Relaxed point defects in ZnS (F-43m)

Each is one defect in a periodic cell, named by the atoms that it adds and removes. Nearby atoms may have rearranged, and its site needn't be the most stable one. Unless it was free, the lattice is the bulk crystal's, which may come from another functional.

One S vacancy (S26Zn27, charge +2), relaxed in r2SCAN:
53
Lattice="-8.0836 0 8.0836 0 8.0836 8.0836 -8.0836 8.0836 0" pbc="T T T"
Zn -0.311 3.014 3
Zn -5.07 7.768 3.004
S -4.037 4.032 4.036
S -6.767 6.726 4.04
S -9.43 9.399 4.038
Zn -5.392 5.388 5.383
Zn -8.07 8.101 5.426
Zn -10.778 10.768 5.385
Zn -5.399 10.771 5.431
S -6.774 4.044 6.724
S -9.43 6.731 6.722
S -4.041 6.728 6.734
S -12.12 9.391 6.731
S -6.732 9.425 6.743
S -9.428 12.115 6.731
Zn -5.076 3.011 7.761
Zn -0.315 7.771 7.758
Zn -8.077 5.44 8.086
Zn -10.727 8.095 8.088
Zn -5.39 8.086 8.082
Zn -8.082 10.777 8.08
Zn -2.744 10.775 8.086
Zn -5.401 13.425 8.09
Zn -10.775 13.472 8.085
S -9.438 4.042 9.39
S -12.122 6.727 9.389
S -6.734 6.739 9.426
S -9.418 9.426 9.43
S -4.048 9.425 9.424
S -6.734 12.105 9.429
S -12.118 12.123 9.459
S -9.431 14.813 9.457
Zn -10.779 5.391 10.766
Zn -5.396 5.437 10.765
Zn -8.08 8.085 10.771
Zn -2.737 8.1 10.762
Zn -10.731 10.772 10.762
Zn -5.388 10.775 10.773
Zn -8.07 13.431 10.758
S -9.428 6.728 12.12
S -6.738 9.426 12.11
S -12.118 9.462 12.127
S -14.784 12.125 12.129
S -9.431 12.128 12.12
S -12.118 14.814 12.122
Zn -5.397 8.097 13.418
Zn -8.076 10.774 13.418
Zn -10.778 8.086 13.468
Zn -16.159 13.474 13.471
Zn -10.778 13.477 13.465
S -9.438 9.465 14.809
S -12.122 12.127 14.808
S -14.781 14.811 14.813

One S vacancy (S26Zn27, charge +1, atomic moments summing to 0.3 μB), relaxed in r2SCAN:
53
Lattice="-8.0836 0 8.0836 0 8.0836 8.0836 -8.0836 8.0836 0" pbc="T T T"
Zn -5.387 2.696 2.691
Zn -0.043 2.753 2.728
Zn -5.225 7.932 2.852
S -4.039 4.038 4.037
S -6.752 6.735 4.034
S -9.412 9.426 4.018
Zn -2.694 2.691 5.385
Zn -10.78 5.4 5.382
Zn -5.389 5.384 5.391
Zn -8.08 8.104 5.4
Zn -5.397 10.783 5.403
S -6.754 4.03 6.739
S -9.431 6.741 6.726
S -4.038 6.731 6.731
S -12.142 9.423 6.748
S -6.731 9.429 6.737
S -9.43 12.121 6.732
Zn -0.126 7.969 7.947
Zn -5.349 2.752 8.033
Zn -8.085 5.413 8.078
Zn -2.698 5.386 8.082
Zn -10.758 8.101 8.079
Zn -5.39 8.087 8.08
Zn -8.083 10.781 8.078
Zn -2.716 10.786 8.081
Zn -5.398 13.457 8.085
S -9.421 4.029 9.409
S -12.125 6.736 9.408
S -6.736 6.735 9.424
S -9.423 9.427 9.427
S -4.045 9.431 9.421
S -12.136 12.11 9.439
S -6.732 12.113 9.425
S -9.422 14.825 9.44
Zn -10.771 5.385 10.772
Zn -5.393 5.411 10.77
Zn -8.082 8.085 10.771
Zn -2.713 8.103 10.768
Zn -10.754 10.783 10.761
Zn -8.072 13.456 10.759
S -9.43 6.731 12.122
S -6.74 9.429 12.114
S -12.119 9.454 12.123
S -14.806 12.111 12.11
S -9.43 12.133 12.115
S -12.123 14.823 12.118
Zn -5.392 8.101 13.445
Zn -8.079 10.786 13.44
Zn -8.081 5.386 13.463
Zn -10.774 8.082 13.47
S -9.428 9.454 14.813
S -12.128 12.13 14.813
S -14.802 14.824 14.819

One S vacancy (S26Zn27, charge -3, atomic moments summing to 0.5 μB), relaxed in r2SCAN:
53
Lattice="-8.0836 0 8.0836 0 8.0836 8.0836 -8.0836 8.0836 0" pbc="T T T"
Zn -5.382 2.695 2.695
Zn -8.103 5.444 2.684
Zn -10.686 8.1 2.676
S -4.023 4.034 4.029
S -9.367 9.473 3.987
S -6.752 6.694 4.082
Zn -10.773 5.395 5.39
Zn -5.392 5.381 5.389
Zn -0.003 5.376 5.373
Zn -13.429 8.081 5.42
Zn -8.118 8.082 5.352
Zn -10.782 10.719 5.387
S -6.758 4.06 6.707
S -4.028 6.726 6.737
S -6.729 9.429 6.727
S -9.448 12.118 6.741
S -9.457 6.753 6.766
S -12.189 9.473 6.792
Zn -10.659 2.709 8.094
Zn -8.114 5.342 8.091
Zn -13.439 5.441 8.089
Zn -10.868 8.095 8.095
Zn -5.38 8.083 8.076
Zn -15.745 8.396 8.144
Zn -8.088 10.78 8.077
Zn -10.779 13.482 8.161
Zn -6.225 2.258 8.265
S -6.731 6.728 9.428
S -9.448 9.435 9.435
S -4.02 9.433 9.42
S -12.192 12.081 9.361
S -6.732 12.124 9.427
S -9.34 14.896 9.361
S -9.342 3.98 9.5
S -12.204 6.804 9.493
Zn -15.387 10.396 10.574
Zn -10.773 5.389 10.684
Zn -13.932 8.432 10.65
Zn -8.089 8.084 10.774
Zn -10.887 10.802 10.763
Zn -13.428 13.433 10.762
S -9.441 6.723 12.109
S -12.142 9.401 12.128
S -6.733 9.422 12.129
S -9.458 12.126 12.08
S -12.083 14.836 12.096
S -14.779 12.154 12.154
Zn -10.787 8.125 13.454
Zn -13.421 10.803 13.455
Zn -8.12 10.803 13.481
S -9.426 9.397 14.784
S -14.792 14.757 14.76
S -12.085 12.121 14.862

One interstitial S atom (S28Zn27, charge -2), loosely relaxed in r2SCAN:
55
Lattice="-8.0836 0 8.0836 0 8.0836 8.0836 -8.0836 8.0836 0" pbc="T T T"
Zn -2.701 2.697 0.061
Zn -5.438 5.434 0.086
Zn -2.683 0.079 2.687
Zn -0.062 2.694 2.704
Zn -8.027 5.435 2.677
Zn -5.425 8.037 2.692
S -4.051 4.041 4.056
S -6.752 6.745 4.074
S -9.431 9.427 4.073
Zn -5.426 0.078 5.429
Zn -8.051 2.7 5.411
Zn -5.404 5.402 5.41
Zn -0.085 5.431 5.436
Zn -2.697 8.044 5.42
Zn -8.098 8.085 5.428
Zn -10.782 10.781 5.412
S -9.461 6.713 6.736
S -6.741 9.435 6.748
S -6.753 4.054 6.756
S -4.068 6.747 6.757
S -12.128 9.432 6.763
S -9.436 12.116 6.762
Zn -2.676 5.432 8.032
Zn -8.099 0.044 8.095
Zn -5.413 2.698 8.051
Zn -8.088 5.416 8.098
Zn -10.774 8.089 8.092
Zn -5.425 8.083 8.104
Zn -8.099 10.765 8.101
S -12.11 12.139 9.15
S -9.432 4.054 9.437
S -12.126 6.749 9.444
S -14.83 9.444 9.449
S -4.067 9.428 9.435
S -6.758 12.116 9.44
S -9.432 14.846 9.435
S -6.723 6.709 9.475
S -9.452 9.433 9.457
Zn -10.78 5.405 10.782
Zn -8.09 8.088 10.775
Zn -10.825 10.848 10.824
Zn -5.408 10.781 10.783
Zn -13.422 13.448 10.86
S -9.441 6.751 12.13
S -12.141 9.141 12.132
S -6.759 9.432 12.131
S -12.134 12.122 12.147
S -9.143 12.148 12.112
S -12.134 15.129 12.144
S -15.13 12.135 12.175
Zn -10.848 13.456 13.429
Zn -13.457 10.852 13.457
S -9.449 9.446 14.829
S -14.846 14.846 14.847
S -12.171 12.143 15.135

One interstitial S atom (S28Zn27, charge -1, atomic moments summing to 0.7 μB), relaxed in r2SCAN:
55
Lattice="-8.0836 0 8.0836 0 8.0836 8.0836 -8.0836 8.0836 0" pbc="T T T"
Zn -2.702 2.703 0.036
Zn -5.454 5.432 0.063
Zn -2.675 0.11 2.679
Zn -0.034 2.701 2.704
Zn -8.054 5.432 2.661
Zn -2.7 5.396 2.701
Zn -5.43 8.019 2.684
S -4.051 4.041 4.054
S -6.76 6.725 4.068
S -9.419 9.447 4.072
Zn -5.442 0.112 5.443
Zn -8.078 2.704 5.402
Zn -5.403 5.391 5.406
Zn -0.058 5.424 5.45
Zn -2.686 8.023 5.427
Zn -8.103 8.078 5.409
Zn -10.783 10.788 5.407
Zn -5.385 10.754 5.388
S -9.451 6.72 6.746
S -6.754 4.041 6.754
S -4.063 6.726 6.764
S -12.122 9.45 6.774
S -6.752 9.409 6.759
S -9.437 12.121 6.762
Zn -8.099 0.055 8.094
Zn -5.405 2.701 8.076
Zn -8.088 5.401 8.098
Zn -2.66 5.43 8.057
Zn -10.786 8.083 8.091
Zn -5.409 8.075 8.109
Zn -8.095 10.774 8.098
S -12.083 12.126 9.233
S -9.434 4.046 9.44
S -12.129 6.728 9.435
S -9.44 9.415 9.443
S -4.067 9.446 9.422
S -6.758 12.122 9.441
S -9.433 14.863 9.436
S -6.734 6.715 9.468
S -14.823 9.443 9.456
Zn -8.09 8.083 10.787
Zn -10.812 10.756 10.811
Zn -5.405 10.787 10.783
Zn -13.422 13.527 10.857
S -9.43 6.727 12.134
S -12.143 9.161 12.139
S -6.771 9.45 12.125
S -9.233 12.137 12.086
S -12.141 15.164 12.146
S -15.043 12.124 12.197
S -12.13 12.16 12.153
Zn -10.855 13.545 13.442
S -9.457 9.446 14.822
S -14.847 14.857 14.845
S -12.198 12.13 15.059

S in place of one Zn atom (S28Zn26, charge +1, atomic moments summing to 0.7 μB), loosely relaxed in r2SCAN:
54
Lattice="-8.0836 0 8.0836 0 8.0836 8.0836 -8.0836 8.0836 0" pbc="T T T"
Zn -2.767 2.768 0.142
Zn -5.382 2.689 2.706
Zn -5.374 8.024 2.711
Zn -0.135 2.785 2.78
S -4.044 4.057 4.04
S -6.772 6.74 4.011
S -9.453 9.402 4.039
Zn -7.954 2.772 5.325
Zn -2.711 2.689 5.376
Zn -5.368 5.456 5.352
Zn -2.726 7.998 5.36
Zn -8.092 8.091 5.393
Zn -5.406 10.76 5.41
Zn -8.083 13.412 5.381
S -6.714 4.118 6.717
S -9.443 6.732 6.725
S -12.132 9.403 6.718
S -6.744 9.414 6.744
S -9.445 12.087 6.724
S -4.022 6.731 6.766
Zn -5.304 2.79 7.956
S -8.035 0.397 8.077
Zn -8.085 5.443 8.084
Zn -10.774 8.092 8.076
Zn -5.397 8.089 8.088
Zn -8.085 10.781 8.083
Zn -10.784 13.417 8.087
Zn -5.382 13.412 8.076
S -12.156 6.741 9.397
S -6.723 6.731 9.444
S -9.423 9.413 9.425
S -14.878 9.613 9.372
S -12.142 12.081 9.444
S -6.726 12.091 9.443
S -9.452 4.117 9.455
S -4.044 9.399 9.454
S -9.56 14.664 9.548
Zn -10.815 5.457 10.802
Zn -8.078 8.089 10.772
Zn -10.757 10.761 10.761
Zn -8.097 13.419 10.778
Zn -13.475 13.464 10.778
Zn -10.797 16.122 10.794
S -9.4 6.732 12.148
S -12.121 9.414 12.129
S -6.72 9.402 12.131
S -14.809 12.075 12.106
S -12.121 14.771 12.126
S -9.434 12.071 12.155
Zn -10.776 13.46 13.475
Zn -13.454 16.124 13.45
S -14.689 14.648 14.682
S -12.092 12.066 14.818
S -9.344 9.567 14.917

Zn in place of one S atom (S26Zn28, charge +4), relaxed in r2SCAN:
54
Lattice="-8.0836 0 8.0836 0 8.0836 8.0836 -8.0836 8.0836 0" pbc="T T T"
Zn -8.268 7.907 2.878
Zn -0.293 3.131 2.985
Zn -4.95 7.791 2.987
S -4.017 4.062 3.995
S -6.727 6.748 4.025
S -9.415 9.437 4.029
Zn -10.773 5.402 5.381
Zn -2.796 2.821 5.486
Zn -5.266 5.301 5.484
Zn -8.059 8.132 5.658
S -6.757 4.052 6.715
S -9.438 6.72 6.744
S -4.014 6.786 6.709
S -12.111 9.406 6.724
S -9.387 12.143 6.712
S -6.679 9.485 6.764
Zn -0.292 7.794 7.646
Zn -5.104 2.981 7.799
Zn -2.792 5.299 7.96
Zn -8.043 5.448 8.089
Zn -10.721 8.123 8.091
Zn -5.394 8.089 8.086
Zn -8.085 10.778 8.087
S -9.427 4.061 9.36
S -12.099 6.733 9.363
S -6.72 6.756 9.417
S -9.401 9.434 9.42
S -4.067 9.485 9.372
S -6.68 12.092 9.376
S -9.414 14.831 9.421
S -12.104 12.135 9.452
Zn -10.734 5.43 10.729
Zn -5.397 5.445 10.739
Zn -10.711 10.777 10.737
Zn -8.046 13.217 10.737
Zn -8.07 8.093 10.763
Zn -2.967 8.13 10.752
Zn -5.392 10.777 10.777
S -9.414 6.744 12.108
S -6.724 9.433 12.095
S -12.095 9.499 12.117
S -14.752 12.143 12.124
S -9.436 12.124 12.133
S -12.134 14.804 12.134
Zn -8.039 5.429 13.428
Zn -10.731 8.134 13.425
Zn -5.399 8.123 13.416
Zn -8.043 10.776 13.404
Zn -13.446 10.805 13.497
S -9.423 9.5 14.79
S -12.102 12.145 14.795
S -14.754 14.815 14.794
Zn -10.804 10.807 16.138
Zn -13.449 13.447 16.142

Zn in place of one S atom (S26Zn28, charge -2), relaxed in r2SCAN:
54
Lattice="-8.0836 0 8.0836 0 8.0836 8.0836 -8.0836 8.0836 0" pbc="T T T"
Zn -2.695 5.337 2.675
Zn -8.086 5.44 2.667
Zn -10.665 8.121 2.672
Zn -5.412 8.121 2.867
S -9.303 9.502 3.93
S -4.016 3.976 4.057
S -6.738 6.628 4.135
Zn -8.084 8.116 5.317
Zn -5.36 5.328 5.395
Zn -10.774 5.417 5.391
Zn -2.691 8.028 5.389
Zn -10.779 10.622 5.385
Zn -8.112 13.401 5.369
Zn -13.47 8.114 5.458
S -6.824 4.107 6.674
S -4.038 6.685 6.742
S -9.479 6.831 6.724
S -6.723 9.421 6.738
S -9.454 12.056 6.717
S -12.251 9.504 6.845
Zn -8.158 5.455 8.038
Zn -10.728 2.687 8.071
Zn -13.467 5.439 8.108
Zn -10.892 8.12 8.102
Zn -5.376 8.074 8.076
Zn -8.086 10.771 8.086
Zn -10.777 13.419 8.092
Zn -5.931 3.004 8.481
S -9.422 4.06 9.412
S -6.731 6.727 9.434
Zn -14.822 9.06 9.425
S -9.444 9.419 9.442
S -4.023 9.422 9.418
S -6.734 12.111 9.43
S -9.456 14.775 9.369
S -12.102 6.695 9.492
S -12.12 12.141 9.452
Zn -7.533 2.999 10.385
Zn -8.093 8.075 10.784
Zn -10.817 10.766 10.794
Zn -5.385 10.77 10.775
Zn -13.388 13.538 10.823
S -9.43 6.685 12.116
S -6.746 9.422 12.128
S -9.45 12.145 12.096
S -12.068 14.912 12.142
S -12.052 9.419 12.221
S -14.715 12.186 12.19
Zn -13.419 10.777 13.499
Zn -8.13 10.782 13.455
S -9.495 9.417 14.729
S -14.814 14.7 14.714
S -12.097 12.145 14.853
Zn -8.058 8.103 15.991

Zn in place of one S atom (S26Zn28, charge -4), relaxed in r2SCAN:
54
Lattice="-8.0836 0 8.0836 0 8.0836 8.0836 -8.0836 8.0836 0" pbc="T T T"
Zn -7.514 7.707 0.573
Zn -5.361 2.709 2.721
Zn -10.718 8.049 2.729
Zn -8.085 5.388 2.798
Zn -7.826 10.472 2.8
S -4.051 4.106 4.034
S -6.743 6.808 3.979
S -9.484 9.382 4.156
Zn -5.487 5.502 5.329
Zn -2.719 2.741 5.357
Zn -10.74 5.332 5.423
Zn -13.436 8.045 5.448
Zn -8.073 8.005 5.39
Zn -8.029 2.666 5.549
S -6.613 4.08 6.716
S -4.038 6.778 6.691
S -12.001 9.379 6.675
S -6.734 9.43 6.743
S -9.435 12.139 6.725
S -9.374 6.646 6.789
Zn -2.726 5.436 8.046
Zn -10.621 2.667 8.134
Zn -8.025 5.241 8.138
Zn -13.365 5.388 8.078
Zn -10.771 8.002 8.09
Zn -5.361 8.084 8.078
Zn -8.081 10.795 8.086
Zn -13.34 10.456 8.351
Zn -7.549 1.942 8.596
S -12.177 6.801 9.419
S -9.418 9.425 9.432
S -6.72 12.12 9.443
S -12.048 12.171 9.428
S -9.459 4.089 9.547
S -6.701 6.726 9.458
S -4.013 9.404 9.472
S -9.49 14.694 9.49
Zn -14.095 8.933 10.162
Zn -10.839 5.503 10.691
Zn -8.081 8.082 10.805
Zn -10.829 10.765 10.827
Zn -13.455 13.404 10.795
S -12.279 9.394 11.964
S -9.472 6.783 12.131
S -12.097 14.764 12.15
S -6.692 9.403 12.156
S -9.391 12.035 12.183
S -14.822 12.164 12.196
Zn -8.113 5.436 13.436
Zn -10.853 8.312 13.401
Zn -13.418 10.765 13.415
S -9.405 9.363 14.845
S -14.761 14.695 14.762
S -12.065 12.037 14.854

Zn in place of one S atom (S26Zn28, charge -3, atomic moments summing to 0.6 μB), loosely relaxed in r2SCAN:
54
Lattice="-8.0836 0 8.0836 0 8.0836 8.0836 -8.0836 8.0836 0" pbc="T T T"
Zn -7.53 7.577 0.526
Zn -5.353 2.696 2.722
Zn -10.685 8.084 2.718
Zn -8.089 5.362 2.796
S -4.03 4.076 4.037
S -6.756 6.787 3.992
S -9.416 9.45 4.088
Zn -5.444 5.494 5.312
Zn -2.721 2.691 5.384
Zn -10.731 5.366 5.43
Zn -0.047 5.404 5.36
Zn -8.068 8.052 5.374
Zn -8.047 2.674 5.523
Zn -13.442 8.086 5.484
S -6.647 4.116 6.702
S -4.035 6.759 6.701
S -6.717 9.434 6.75
S -9.438 12.115 6.735
S -9.392 6.719 6.78
S -12.091 9.445 6.787
Zn -2.74 5.391 8.044
Zn -10.637 2.663 8.101
Zn -8.051 5.318 8.108
Zn -13.356 5.356 8.084
Zn -10.786 8.044 8.118
Zn -5.352 8.086 8.085
Zn -8.07 10.791 8.095
Zn -13.531 10.686 8.379
Zn -7.649 1.799 8.511
S -12.164 6.774 9.427
S -9.389 4.04 9.515
S -6.704 6.739 9.458
S -9.41 9.435 9.455
S -3.996 9.413 9.457
S -6.713 12.111 9.453
S -12.085 12.156 9.474
S -9.501 14.664 9.484
Zn -14.138 8.74 10.232
Zn -10.807 5.446 10.688
Zn -8.072 8.086 10.816
Zn -15.737 10.601 10.813
Zn -13.418 13.502 10.826
Zn -10.822 10.742 10.852
S -12.278 9.372 11.981
S -9.462 6.749 12.118
S -6.696 9.414 12.168
S -9.41 12.048 12.189
S -14.761 12.201 12.198
S -12.064 14.84 12.182
Zn -10.867 8.231 13.372
Zn -13.403 10.754 13.429
S -9.449 9.36 14.781
S -12.05 12.046 14.84
S -14.744 14.655 14.751

One interstitial Zn atom (S64Zn65, charge +2), relaxed in r2SCAN:
129
Lattice="-10.7782 0 10.7782 0 10.7782 10.7782 -10.7782 10.7782 0" pbc="T T T"
Zn -2.699 2.7 0.008
Zn -0.109 0.113 0.108
Zn -5.304 5.307 0.093
Zn -8.089 8.093 0.19
Zn -2.7 0.01 2.699
Zn -5.386 2.697 2.698
Zn -0.008 2.7 2.698
Zn -8.083 5.39 2.726
Zn -2.696 5.389 2.696
Zn -10.786 8.091 2.73
Zn -5.388 8.086 2.727
Zn -8.087 10.789 2.731
S -4.043 4.044 4.043
S -6.739 6.739 4.049
S -12.127 12.127 4.044
S -9.432 9.434 4.051
Zn -5.299 0.099 5.299
Zn -0.094 5.306 5.303
Zn -8.085 2.732 5.387
Zn -2.698 2.697 5.386
Zn -10.777 5.397 5.394
Zn -5.391 5.393 5.391
Zn -13.447 8.093 5.39
Zn -8.085 8.087 5.4
Zn -2.728 8.087 5.387
Zn -10.78 10.782 5.393
Zn -5.395 10.779 5.394
Zn -8.09 13.451 5.389
S -6.74 4.051 6.739
S -9.434 6.738 6.738
S -4.05 6.739 6.739
S -12.124 9.435 6.742
S -6.738 9.434 6.738
S -9.434 12.126 6.741
S -14.82 12.134 6.756
S -12.134 14.819 6.752
Zn -8.087 0.196 8.086
Zn -10.787 2.734 8.086
Zn -5.388 2.731 8.085
Zn -13.45 5.392 8.092
Zn -8.086 5.403 8.085
Zn -2.726 5.39 8.083
Zn -15.982 8.092 8.082
Zn -10.773 8.087 8.086
Zn -5.401 8.087 8.085
Zn -0.191 8.093 8.088
Zn -13.447 10.792 8.087
Zn -8.086 10.774 8.085
Zn -2.731 10.79 8.086
Zn -10.788 13.453 8.084
Zn -5.389 13.452 8.09
Zn -8.087 15.984 8.085
S -9.434 4.051 9.434
S -12.125 6.742 9.436
S -6.739 6.739 9.434
S -9.434 9.434 9.434
S -4.051 9.434 9.432
S -12.129 12.132 9.442
S -6.741 12.126 9.434
S -14.82 14.823 9.44
S -14.799 9.457 9.457
S -17.494 12.156 9.458
S -9.455 14.799 9.455
S -12.154 17.497 9.456
Zn -8.087 2.734 10.786
Zn -10.781 5.395 10.78
Zn -5.395 5.398 10.776
Zn -13.449 8.088 10.787
Zn -8.087 8.087 10.772
Zn -2.73 8.091 10.785
Zn -16.155 10.799 10.797
Zn -10.777 10.779 10.776
Zn -5.394 10.782 10.779
Zn -13.476 13.479 10.785
Zn -8.084 13.453 10.787
Zn -10.795 16.159 10.795
S -12.128 4.043 12.128
S -9.436 6.742 12.125
S -14.82 6.754 12.134
S -12.13 9.443 12.129
S -6.743 9.436 12.124
S -20.194 12.135 12.134
S -14.821 12.134 12.133
S -9.442 12.132 12.128
S -4.043 12.128 12.127
S -17.511 14.826 12.132
S -12.131 14.823 12.132
S -6.751 14.819 12.134
S -14.824 17.512 12.13
S -12.134 20.197 12.134
S -17.495 9.457 12.155
S -9.456 17.497 12.155
Zn -8.092 5.392 13.448
Zn -10.788 8.089 13.448
Zn -5.39 8.093 13.446
Zn -8.088 10.792 13.446
Zn -13.476 10.787 13.475
Zn -16.167 13.48 13.476
Zn -10.786 13.479 13.475
Zn -13.476 16.171 13.475
S -12.133 6.756 14.82
S -14.822 9.441 14.821
S -9.457 9.458 14.799
S -17.51 12.132 14.824
S -12.134 12.134 14.82
S -6.757 12.133 14.821
S -20.199 14.821 14.821
S -14.821 14.823 14.821
S -9.44 14.823 14.82
S -17.496 17.495 14.797
S -12.131 17.512 14.824
S -14.82 20.197 14.82
Zn -8.084 8.092 15.981
Zn -10.797 10.799 16.154
Zn -13.477 13.48 16.167
Zn -16.158 16.159 16.157
S -12.155 9.458 17.494
S -14.825 12.132 17.51
S -9.458 12.156 17.494
S -17.496 14.799 17.496
S -12.132 14.826 17.511
S -20.209 17.52 17.517
S -14.798 17.496 17.496
S -17.52 20.209 17.519
Zn -18.865 18.864 18.866
S -12.134 12.135 20.193
S -14.821 14.82 20.2
S -17.517 17.519 20.21
S -20.205 20.209 20.204

One Zn vacancy (S64Zn63, charge -2), relaxed in r2SCAN:
127
Lattice="-10.7782 0 10.7782 0 10.7782 10.7782 -10.7782 10.7782 0" pbc="T T T"
S -4.041 4.04 4.041
S -6.738 6.737 4.04
S -9.433 9.431 4.027
S -12.126 12.125 4.028
Zn -5.389 5.391 5.389
Zn -8.099 8.101 5.372
Zn -10.78 10.78 5.357
Zn -13.458 13.46 5.374
S -6.737 4.04 6.737
S -9.429 6.737 6.736
S -4.04 6.736 6.738
S -12.126 9.429 6.732
S -6.738 9.428 6.737
S -14.818 12.126 6.737
S -9.432 12.123 6.732
S -12.127 14.818 6.739
Zn -8.098 5.376 8.097
Zn -10.783 8.082 8.08
Zn -5.373 8.101 8.098
Zn -13.476 10.774 8.08
Zn -8.081 10.784 8.081
Zn -16.182 13.46 8.097
Zn -10.773 13.476 8.081
Zn -13.457 16.185 8.099
S -9.43 4.029 9.431
S -12.125 6.731 9.431
S -6.737 6.737 9.429
S -14.824 9.429 9.43
S -9.431 9.429 9.431
S -4.028 9.43 9.433
S -17.527 12.125 9.429
S -12.125 12.124 9.431
S -6.733 12.123 9.432
S -14.817 14.818 9.429
S -9.431 14.823 9.431
S -12.125 17.528 9.432
Zn -10.778 5.36 10.778
Zn -13.476 8.082 10.773
Zn -8.081 8.082 10.783
Zn -16.199 10.78 10.776
Zn -10.778 10.779 10.778
Zn -5.358 10.78 10.779
Zn -18.922 13.415 10.839
Zn -13.475 13.476 10.783
Zn -8.082 13.476 10.773
Zn -16.168 16.167 10.786
Zn -10.779 16.201 10.778
Zn -13.416 18.921 10.841
S -12.126 4.028 12.126
S -14.82 6.737 12.127
S -9.431 6.731 12.126
S -17.529 9.431 12.123
S -12.125 9.429 12.125
S -6.732 9.429 12.126
S -20.262 12.076 12.071
S -14.824 12.123 12.125
S -9.431 12.123 12.126
S -4.029 12.125 12.127
S -17.514 14.818 12.12
S -12.125 14.823 12.126
S -6.739 14.818 12.127
S -14.822 17.51 12.121
S -9.432 17.529 12.124
S -12.083 20.257 12.081
Zn -18.923 10.844 13.411
Zn -21.494 13.415 13.411
Zn -10.842 18.922 13.415
Zn -13.417 21.497 13.416
Zn -13.459 5.376 13.458
Zn -16.184 8.101 13.457
Zn -10.774 8.082 13.476
Zn -13.475 10.784 13.475
Zn -8.081 10.774 13.476
Zn -16.18 13.476 13.475
Zn -10.783 13.476 13.475
Zn -5.375 13.46 13.458
Zn -18.859 16.154 13.475
Zn -13.476 16.181 13.476
Zn -8.1 16.186 13.456
Zn -16.155 18.859 13.476
S -12.127 6.737 14.82
S -14.819 9.428 14.819
S -9.43 9.429 14.824
S -17.515 12.118 14.82
S -12.124 12.123 14.824
S -6.738 12.126 14.819
S -20.214 14.818 14.82
S -14.82 14.817 14.82
S -9.429 14.818 14.817
S -17.515 17.512 14.82
S -12.12 17.511 14.822
S -14.822 20.211 14.822
Zn -13.458 8.101 16.183
Zn -16.167 10.788 16.167
Zn -10.777 10.779 16.199
Zn -18.859 13.476 16.154
Zn -13.475 13.476 16.181
Zn -8.099 13.46 16.181
Zn -21.548 16.167 16.167
Zn -16.167 16.168 16.167
Zn -10.787 16.167 16.168
Zn -18.859 18.859 16.18
Zn -13.476 18.859 16.154
Zn -16.167 21.549 16.167
S -12.124 9.43 17.529
S -14.819 12.118 17.516
S -9.429 12.124 17.528
S -17.514 14.817 17.515
S -12.12 14.817 17.516
S -20.214 17.511 17.513
S -14.819 17.512 17.515
S -17.512 20.211 17.512
Zn -13.412 10.844 18.924
Zn -10.84 13.414 18.923
Zn -16.154 13.476 18.859
Zn -18.859 16.181 18.859
Zn -13.475 16.155 18.859
Zn -21.494 18.922 18.919
Zn -16.18 18.858 18.859
Zn -18.918 21.497 18.917
S -14.819 14.818 20.215
S -17.513 17.511 20.215
S -12.07 12.073 20.265
S -20.253 20.257 20.252
Zn -13.412 13.414 21.494
Zn -16.167 16.167 21.548
Zn -18.92 18.922 21.493
